Relaxed structures: Pd(001) on SrF2(111) (fluorite structure)

The metal film is strained to fit the substrate, and the learned potential PET-MAD placed it. DFT then relaxed the substrate's upper half and the film's two nearest planes, with the rest of the film rigid.

The substrate's slab alone (48 F and 24 Sr atoms), relaxed in r2SCAN+rVV10:
72
Lattice="8.1506 0 0 0 14.1172 0 0 0 27.513" pbc="T T F"
F 0.007 2.352 5.5
F 4.082 2.352 5.5
F 2.044 5.881 5.5
F 6.12 5.881 5.5
F 0.007 9.411 5.5
F 4.082 9.411 5.5
F 2.044 12.94 5.5
F 6.12 12.94 5.5
Sr 2.042 1.176 6.324
Sr 6.117 1.176 6.324
Sr 0.004 4.706 6.324
Sr 4.08 4.706 6.324
Sr 2.042 8.235 6.324
Sr 6.117 8.235 6.324
Sr 0.004 11.764 6.324
Sr 4.08 11.764 6.324
F 0.005 0.001 7.173
F 4.081 0.001 7.173
F 2.043 3.53 7.173
F 6.118 3.53 7.173
F 0.005 7.059 7.173
F 4.081 7.059 7.173
F 2.043 10.589 7.173
F 6.118 10.589 7.173
F 2.039 1.176 8.812
F 6.115 1.176 8.812
F 0.002 4.705 8.812
F 4.077 4.705 8.812
F 2.039 8.234 8.812
F 6.115 8.234 8.812
F 0.002 11.764 8.812
F 4.077 11.764 8.812
Sr 0 0 9.663
Sr 4.075 0 9.663
Sr 2.038 3.529 9.663
Sr 6.113 3.529 9.663
Sr 0 7.059 9.663
Sr 4.075 7.059 9.663
Sr 2.038 10.588 9.663
Sr 6.113 10.588 9.663
F 0.001 2.353 10.514
F 4.077 2.353 10.514
F 2.039 5.882 10.514
F 6.114 5.882 10.514
F 0.001 9.411 10.514
F 4.077 9.411 10.514
F 2.039 12.941 10.514
F 6.114 12.941 10.514
F 2.039 3.525 12.153
F 6.114 3.525 12.153
F 0.002 7.055 12.153
F 4.077 7.055 12.153
F 2.039 10.584 12.153
F 6.114 10.584 12.153
F 0.002 14.113 12.153
F 4.077 14.113 12.153
Sr -0.001 2.35 13.002
Sr 4.075 2.35 13.002
Sr 2.037 5.88 13.002
Sr 6.112 5.88 13.002
Sr -0.001 9.409 13.002
Sr 4.075 9.409 13.002
Sr 2.037 12.938 13.002
Sr 6.112 12.938 13.002
F 2.038 1.174 13.824
F 6.113 1.174 13.824
F 0 4.703 13.824
F 4.075 4.703 13.824
F 2.038 8.232 13.824
F 6.113 8.232 13.824
F 0 11.762 13.824
F 4.075 11.762 13.824

The strained film alone (60 Pd atoms), relaxed in r2SCAN+rVV10:
60
Lattice="8.1506 0 0 0 14.1172 0 0 0 27.513" pbc="T T F"
Pd 1.087 1.734 16.149
Pd 3.804 1.734 16.149
Pd 6.521 1.734 16.149
Pd 1.087 4.557 16.149
Pd 3.804 4.557 16.149
Pd 6.521 4.557 16.149
Pd 1.087 7.381 16.149
Pd 3.804 7.381 16.149
Pd 6.521 7.381 16.149
Pd 1.087 10.204 16.149
Pd 3.804 10.204 16.149
Pd 6.521 10.204 16.149
Pd 1.087 13.028 16.149
Pd 3.804 13.028 16.149
Pd 6.521 13.028 16.149
Pd 2.443 0.321 18.062
Pd 5.16 0.321 18.062
Pd 7.877 0.321 18.062
Pd 2.443 3.144 18.062
Pd 5.16 3.144 18.062
Pd 7.877 3.144 18.062
Pd 2.443 5.968 18.062
Pd 5.16 5.968 18.062
Pd 7.877 5.968 18.062
Pd 2.443 8.791 18.062
Pd 5.16 8.791 18.062
Pd 7.877 8.791 18.062
Pd 2.443 11.615 18.062
Pd 5.16 11.615 18.062
Pd 7.877 11.615 18.062
Pd 1.084 1.732 19.995
Pd 3.801 1.732 19.995
Pd 6.518 1.732 19.995
Pd 1.084 4.555 19.995
Pd 3.801 4.555 19.995
Pd 6.518 4.555 19.995
Pd 1.084 7.379 19.995
Pd 3.801 7.379 19.995
Pd 6.518 7.379 19.995
Pd 1.084 10.202 19.995
Pd 3.801 10.202 19.995
Pd 6.518 10.202 19.995
Pd 1.084 13.026 19.995
Pd 3.801 13.026 19.995
Pd 6.518 13.026 19.995
Pd 2.443 0.32 21.941
Pd 5.16 0.32 21.941
Pd 7.877 0.32 21.941
Pd 2.443 3.144 21.941
Pd 5.16 3.144 21.941
Pd 7.877 3.144 21.941
Pd 2.443 5.967 21.941
Pd 5.16 5.967 21.941
Pd 7.877 5.967 21.941
Pd 2.443 8.791 21.941
Pd 5.16 8.791 21.941
Pd 7.877 8.791 21.941
Pd 2.443 11.614 21.941
Pd 5.16 11.614 21.941
Pd 7.877 11.614 21.941
